Relaxed structures: Pnnm CuSe2(001) on Cmcm HfTe5(021)

4 cells of CuSe2(001) on 2 of HfTe5(021), with [110] along [100]; the film is strained by +4.6% and −4.1% in the plane and +0.6% along its normal. The learned potential PET-MAD placed the film on the substrate, for up to three pairs of terminations. DFT then relaxed up to 6 Å on each side of the interface, with the rest of the substrate held and the rest of the film rigid, and the same atoms of each slab alone.

The interface (28 Cu, 8 Hf, 56 Se and 40 Te atoms), relaxed in r2SCAN+rVV10:
132
Lattice="-7.989 0 0 1.9972 -15.5666 0 0 0 38.4" pbc="T T F"
Te -5.996 -6.153 6.524
Te -2.002 -6.153 6.524
Te -3.995 -8.634 6.933
Te 0 -8.634 6.933
Te -4.001 -4.127 6.963
Te -0.006 -4.127 6.963
Te -5.989 -14.377 8.221
Te -1.995 -14.377 8.221
Te -5.997 -10.781 8.711
Te -2.003 -10.781 8.711
Hf -5.988 -7.798 9.007
Hf -1.994 -7.798 9.007
Te -3.993 -1.234 9.533
Te 0.001 -1.234 9.533
Te -3.992 -5.811 9.777
Te 0.003 -5.811 9.777
Hf -3.992 -14.786 10.35
Hf 0.002 -14.786 10.35
Te -3.997 -11.839 10.544
Te -0.002 -11.839 10.544
Te -3.994 -8.275 11.122
Te 0.001 -8.275 11.122
Te -5.992 -13.705 12.293
Te -1.997 -13.705 12.293
Te -3.994 -2.815 12.736
Te 0 -2.815 12.736
Te -5.992 -0.676 12.908
Te -1.997 -0.676 12.908
Te -5.982 -5.31 13.222
Te -2.021 -5.316 13.237
Te -4.044 -7.378 14.846
Te -0.09 -7.398 14.765
Hf 0.002 -4.436 15.237
Hf -3.987 -4.416 15.255
Te -0.087 -11.764 15.523
Te -3.964 -11.605 15.454
Te -5.988 -2.494 16.241
Te -1.987 -2.471 16.215
Te -6.099 -8.499 16.671
Te -2.003 -8.335 16.702
Te -5.981 -5.055 17.281
Te -1.979 -4.99 17.35
Te -3.916 -13.51 17.476
Te -0.09 -13.526 17.648
Hf -5.989 -11.482 17.559
Hf -2.046 -11.19 17.654
Te -4.25 -9.437 18.712
Te 0.16 -9.736 18.933
Se -5.693 -14.824 20.253
Se -5.764 -12.404 20.289
Se -3.316 -0.836 20.37
Se -6.814 -6.917 20.518
Se -2.261 -11.06 20.566
Se -3.308 -3.186 20.554
Se -6.829 -4.581 20.735
Cu -3.499 -15.555 20.922
Cu 0.042 -11.629 20.914
Cu -4.577 -7.868 20.886
Se -2.222 -8.616 21.05
Cu -1.096 -3.88 21.162
Cu 0.499 -15.521 21.797
Cu -4.087 -11.771 22.24
Se -0.536 -13.452 22.445
Cu -0.351 -7.776 22.392
Cu -5.028 -3.9 22.388
Se -2.882 -13.838 22.492
Se -3.989 -6.131 22.478
Se -0.474 -2.027 22.526
Se -6.119 -1.713 22.497
Se -5.09 -9.599 22.588
Se -1.668 -5.718 22.574
Se 0.58 -9.989 22.719
Se -5.624 -12.52 24.338
Se -6.893 -7.019 24.349
Se -6.678 -4.689 24.348
Cu -1.039 -3.9 24.349
Cu -5.52 -0.045 24.337
Se -5.837 -14.829 24.382
Cu -0.006 -11.787 24.395
Se -2.35 -10.948 24.434
Cu -4.548 -7.831 24.365
Se -3.42 -3.177 24.377
Se -3.215 -0.856 24.382
Se -2.205 -8.64 24.548
Se -2.934 -13.93 26.23
Se -0.623 -13.426 26.229
Cu -4.032 -11.736 26.228
Se 0.561 -10.038 26.23
Se -5.117 -9.534 26.229
Cu -0.536 -7.845 26.228
Se -3.933 -6.146 26.23
Se -1.622 -5.643 26.229
Cu -5.03 -3.953 26.228
Se -0.438 -2.255 26.23
Se -6.116 -1.751 26.229
Cu -1.535 -0.061 26.228
Se -5.87 -14.84 28.105
Se -5.681 -12.523 28.106
Cu -0.034 -11.731 28.074
Se -2.375 -10.948 28.105
Se -2.186 -8.632 28.106
Cu -4.528 -7.839 28.074
Se -6.869 -7.057 28.105
Se -6.68 -4.74 28.106
Cu -1.033 -3.947 28.074
Se -3.374 -3.165 28.105
Se -3.185 -0.848 28.106
Cu -5.526 -0.056 28.074
Se -2.948 -13.855 29.903
Se -0.615 -13.502 29.909
Se 0.547 -9.964 29.903
Se -5.109 -9.61 29.909
Se -3.947 -6.072 29.903
Se -1.614 -5.718 29.909
Se -0.452 -2.18 29.903
Se -6.107 -1.827 29.909
Cu -4.03 -11.734 30.201
Cu -0.534 -7.842 30.201
Cu -5.028 -3.95 30.201
Cu -1.533 -0.059 30.201
Cu -0.039 -11.73 31.371
Cu -4.532 -7.838 31.371
Cu -1.037 -3.946 31.371
Cu -5.531 -0.055 31.371
Se -5.758 -14.853 31.883
Se -5.802 -12.512 31.888
Se -2.263 -10.962 31.883
Se -2.307 -8.62 31.888
Se -6.757 -7.07 31.883
Se -6.801 -4.729 31.888
Se -3.262 -3.178 31.883
Se -3.305 -0.837 31.888

The slab of Cmcm HfTe5(021) alone (8 Hf and 40 Te atoms), relaxed in r2SCAN+rVV10:
48
Lattice="-7.989 0 0 1.9972 -15.5666 0 0 0 25.6" pbc="T T F"
Te -5.996 -6.153 6.691
Te -2.002 -6.153 6.691
Te -3.995 -8.634 7.099
Te 0 -8.634 7.099
Te -4.001 -4.127 7.129
Te -0.006 -4.127 7.129
Te -5.989 -14.377 8.387
Te -1.995 -14.377 8.387
Te -5.997 -10.781 8.877
Te -2.003 -10.781 8.877
Hf -5.988 -7.798 9.173
Hf -1.994 -7.798 9.173
Te -3.993 -1.234 9.7
Te 0.001 -1.234 9.7
Te -3.992 -5.811 9.943
Te 0.003 -5.811 9.943
Hf -3.992 -14.786 10.517
Hf 0.002 -14.786 10.517
Te -3.997 -11.839 10.711
Te -0.002 -11.839 10.711
Te -3.994 -8.275 11.288
Te 0.001 -8.275 11.288
Te -5.992 -13.705 12.459
Te -1.997 -13.705 12.459
Te -3.994 -2.815 12.903
Te 0 -2.815 12.903
Te -5.992 -0.676 13.074
Te -1.997 -0.676 13.074
Te -5.989 -5.311 13.597
Te -1.994 -5.311 13.597
Te -3.992 -10.725 14.859
Te 0.003 -10.725 14.859
Te -3.992 -7.203 15.451
Te 0.003 -7.203 15.451
Hf -3.991 -4.232 15.511
Hf 0.003 -4.232 15.511
Te -3.991 -13.187 16.124
Te 0.004 -13.187 16.124
Te -5.988 -2.2 16.28
Te -1.993 -2.2 16.28
Hf -5.988 -11.157 16.975
Hf -1.994 -11.157 16.975
Te -5.99 -8.261 17.307
Te -1.996 -8.261 17.307
Te -5.988 -4.588 17.648
Te -1.994 -4.588 17.648
Te -3.992 -10.446 18.945
Te 0.003 -10.446 18.945

The strained slab of Pnnm CuSe2(001) alone (28 Cu and 56 Se atoms), relaxed in r2SCAN+rVV10:
84
Lattice="-7.989 0 0 1.9972 -15.5666 0 0 0 25.6" pbc="T T F"
Se -5.759 -14.836 7.149
Se -5.784 -12.493 7.147
Se -2.265 -10.947 7.147
Se -2.291 -8.603 7.144
Se -6.76 -7.056 7.149
Se -6.784 -4.712 7.147
Se -3.263 -3.162 7.148
Se -3.287 -0.817 7.146
Cu -0.03 -11.718 7.627
Cu -4.524 -7.827 7.627
Cu -1.029 -3.935 7.627
Cu -5.521 -0.043 7.627
Cu -4.023 -11.719 8.889
Cu -0.532 -7.829 8.886
Cu -5.022 -3.936 8.886
Cu -1.528 -0.045 8.887
Se -2.937 -13.852 9.125
Se -0.614 -13.478 9.123
Se 0.557 -9.96 9.125
Se -5.109 -9.587 9.124
Se -3.937 -6.068 9.123
Se -1.613 -5.696 9.122
Se -0.441 -2.177 9.125
Se -6.106 -1.804 9.123
Se -5.665 -12.506 10.949
Cu -0.027 -11.719 10.916
Se -2.377 -10.935 10.949
Se -2.17 -8.614 10.947
Cu -4.52 -7.827 10.916
Cu -1.026 -3.936 10.916
Se -3.376 -3.152 10.95
Se -3.169 -0.831 10.948
Cu -5.519 -0.045 10.916
Se -5.872 -14.827 10.95
Se -6.87 -7.043 10.952
Se -6.664 -4.722 10.95
Se -2.928 -13.917 12.802
Se -0.616 -13.414 12.801
Cu -4.024 -11.724 12.8
Se 0.568 -10.026 12.802
Se -5.11 -9.522 12.801
Cu -0.529 -7.832 12.8
Se -3.926 -6.134 12.802
Se -1.615 -5.63 12.801
Cu -5.023 -3.941 12.8
Se -0.431 -2.243 12.802
Se -6.109 -1.739 12.801
Cu -1.528 -0.049 12.8
Cu -0.027 -11.719 14.646
Cu -4.521 -7.827 14.646
Cu -1.026 -3.935 14.646
Cu -5.519 -0.044 14.646
Se -5.863 -14.828 14.677
Se -5.674 -12.511 14.678
Se -2.368 -10.936 14.677
Se -2.179 -8.619 14.678
Se -6.862 -7.044 14.677
Se -6.673 -4.728 14.678
Se -3.367 -3.153 14.677
Se -3.178 -0.836 14.678
Se -2.941 -13.843 16.475
Se -0.608 -13.489 16.481
Se 0.554 -9.951 16.475
Se -5.102 -9.598 16.481
Se -3.94 -6.06 16.475
Se -1.607 -5.706 16.481
Se -0.445 -2.168 16.475
Se -6.1 -1.814 16.481
Cu -4.023 -11.721 16.773
Cu -0.527 -7.83 16.773
Cu -5.021 -3.938 16.773
Cu -1.526 -0.046 16.773
Cu -0.032 -11.717 17.943
Cu -4.526 -7.826 17.943
Cu -1.03 -3.934 17.943
Cu -5.524 -0.042 17.943
Se -5.751 -14.841 18.455
Se -5.795 -12.5 18.46
Se -2.256 -10.949 18.455
Se -2.3 -8.608 18.46
Se -6.75 -7.058 18.455
Se -6.794 -4.716 18.46
Se -3.255 -3.166 18.455
Se -3.298 -0.825 18.46

The interface (28 Cu, 8 Hf, 56 Se and 40 Te atoms), relaxed in r2SCAN+rVV10:
132
Lattice="-7.989 0 0 1.9972 -15.5666 0 0 0 40.32" pbc="T T F"
Te -5.982 -12.179 7.148
Te -1.988 -12.179 7.148
Te -5.987 -2.331 8.422
Te -1.993 -2.331 8.422
Te -4 -14.251 8.785
Te -0.005 -14.251 8.785
Hf -3.987 -11.372 9.1
Hf 0.008 -11.372 9.1
Te -5.989 -4.722 9.77
Te -1.994 -4.722 9.77
Te -5.988 -9.333 9.899
Te -1.993 -9.333 9.899
Hf -3.99 -2.687 10.577
Hf 0.005 -2.687 10.577
Te -5.994 -15.258 10.651
Te -1.999 -15.258 10.651
Te -5.984 -11.767 11.214
Te -1.99 -11.767 11.214
Te -5.989 -1.646 12.497
Te -1.994 -1.646 12.497
Te -5.992 -6.307 12.961
Te -1.997 -6.307 12.961
Te -3.995 -4.168 13.133
Te 0 -4.168 13.133
Te -3.994 -8.844 13.576
Te 0 -8.844 13.576
Te -5.942 -14.198 14.654
Te -2.039 -14.189 14.653
Te -5.977 -10.707 15.377
Te -1.983 -10.682 15.374
Hf -5.989 -7.767 15.539
Hf -1.985 -7.762 15.542
Te 0.036 -1.113 15.863
Te -4.011 -1.178 15.974
Te -3.989 -5.762 16.332
Te 0.011 -5.749 16.333
Hf -0.011 -14.742 16.656
Hf -3.97 -14.74 16.805
Te -3.977 -11.784 17.212
Te 0.007 -11.822 17.19
Te -3.984 -8.168 17.675
Te 0.011 -8.153 17.68
Te -3.967 -2.888 18.617
Te -6.055 -13.915 18.777
Te -1.958 -13.952 18.87
Te -1.933 -0.844 19.023
Te -5.872 -0.875 19.3
Te 0.063 -2.96 19.359
Se -1.122 -10.274 21.654
Se -5.602 -6.477 21.747
Se -4.706 -11.871 21.795
Se -1.138 -7.913 21.766
Se -5.607 -4.139 21.81
Se -4.699 -14.213 22.013
Cu 0.046 -3.297 21.955
Se -2.304 -2.498 22.202
Se -2.284 -0.168 22.238
Cu 1.059 -11.065 22.266
Cu -3.37 -7.214 22.28
Cu -2.509 -14.927 22.558
Cu -2.882 -11.03 23.259
Cu 0.626 -7.155 23.519
Se -0.472 -5.003 23.691
Cu -4.053 -3.396 23.733
Cu 1.562 -14.976 23.77
Se 0.469 -12.797 23.831
Se -6.322 -9.316 23.791
Se -3.983 -8.972 23.786
Se -2.788 -5.467 23.82
Se -7.419 -1.641 23.768
Se -1.866 -13.098 23.909
Se -5.117 -1.231 23.89
Cu 1.05 -11.078 25.621
Cu -3.431 -7.233 25.626
Se -5.789 -6.461 25.587
Cu 0.052 -3.341 25.611
Cu -2.486 -14.999 25.664
Se -4.834 -14.216 25.703
Se -4.627 -11.896 25.682
Se -1.277 -10.29 25.667
Se -1.072 -7.979 25.674
Se -5.587 -4.134 25.652
Se -2.295 -2.543 25.733
Se -2.132 -0.228 25.707
Cu 1.532 -15.009 27.516
Se -1.864 -13.311 27.517
Se 0.447 -12.807 27.516
Cu -2.961 -11.118 27.516
Se -6.358 -9.42 27.517
Se -4.047 -8.916 27.516
Cu 0.534 -7.226 27.516
Se -2.863 -5.528 27.517
Se -0.552 -5.024 27.516
Cu -3.96 -3.335 27.516
Se -7.357 -1.637 27.517
Se -5.046 -1.133 27.516
Cu -2.459 -15.004 29.361
Se -4.8 -14.222 29.392
Se -4.611 -11.905 29.393
Cu 1.036 -11.113 29.361
Se -1.305 -10.33 29.392
Se -1.116 -8.013 29.393
Cu -3.458 -7.221 29.361
Se -5.799 -6.438 29.392
Se -5.61 -4.122 29.393
Cu 0.038 -3.329 29.361
Se -2.304 -2.547 29.392
Se -2.115 -0.23 29.393
Se -1.878 -13.237 31.19
Se 0.455 -12.883 31.196
Se -6.372 -9.345 31.19
Se -4.039 -8.992 31.196
Se -2.877 -5.454 31.19
Se -0.543 -5.1 31.196
Se -7.371 -1.562 31.19
Se -5.037 -1.208 31.196
Cu 1.534 -15.007 31.488
Cu -2.96 -11.115 31.488
Cu 0.536 -7.224 31.488
Cu -3.958 -3.332 31.488
Cu -2.464 -15.003 32.658
Cu 1.031 -11.111 32.658
Cu -3.462 -7.22 32.658
Cu 0.033 -3.328 32.658
Se -4.688 -14.235 33.171
Se -4.732 -11.894 33.175
Se -1.193 -10.343 33.171
Se -1.237 -8.002 33.175
Se -5.687 -6.452 33.171
Se -5.73 -4.11 33.175
Se -2.192 -2.56 33.171
Se -2.235 -0.219 33.175

The slab of Cmcm HfTe5(021) alone (8 Hf and 40 Te atoms), relaxed in r2SCAN+rVV10:
48
Lattice="-7.989 0 0 1.9972 -15.5666 0 0 0 25.6" pbc="T T F"
Te -5.982 -12.179 6.707
Te -1.988 -12.179 6.707
Te -5.987 -2.331 7.98
Te -1.993 -2.331 7.98
Te -4 -14.251 8.343
Te -0.005 -14.251 8.343
Hf -3.987 -11.372 8.658
Hf 0.008 -11.372 8.658
Te -5.989 -4.722 9.329
Te -1.994 -4.722 9.329
Te -5.988 -9.333 9.457
Te -1.993 -9.333 9.457
Hf -3.99 -2.687 10.135
Hf 0.005 -2.687 10.135
Te -5.994 -15.258 10.209
Te -1.999 -15.258 10.209
Te -5.984 -11.767 10.772
Te -1.99 -11.767 10.772
Te -5.989 -1.646 12.055
Te -1.994 -1.646 12.055
Te -5.992 -6.307 12.52
Te -1.997 -6.307 12.52
Te -3.995 -4.168 12.691
Te 0 -4.168 12.691
Te -3.994 -8.844 13.135
Te 0 -8.844 13.135
Te -5.99 -14.315 14.32
Te -1.995 -14.315 14.32
Te -5.993 -10.719 14.913
Te -1.998 -10.72 14.913
Hf -5.991 -7.779 15.085
Hf -1.996 -7.779 15.085
Te -3.993 -1.221 15.713
Te 0.002 -1.221 15.713
Te -3.993 -5.767 15.893
Te 0.002 -5.766 15.893
Hf -3.993 -14.769 16.415
Hf 0.002 -14.768 16.415
Te -3.994 -11.806 16.745
Te 0.001 -11.806 16.744
Te -3.994 -8.191 17.203
Te 0.001 -8.191 17.203
Te -5.99 -13.88 18.497
Te -1.995 -13.88 18.497
Te -3.993 -2.826 18.511
Te 0.002 -2.826 18.511
Te -5.99 -0.778 18.923
Te -1.996 -0.777 18.923
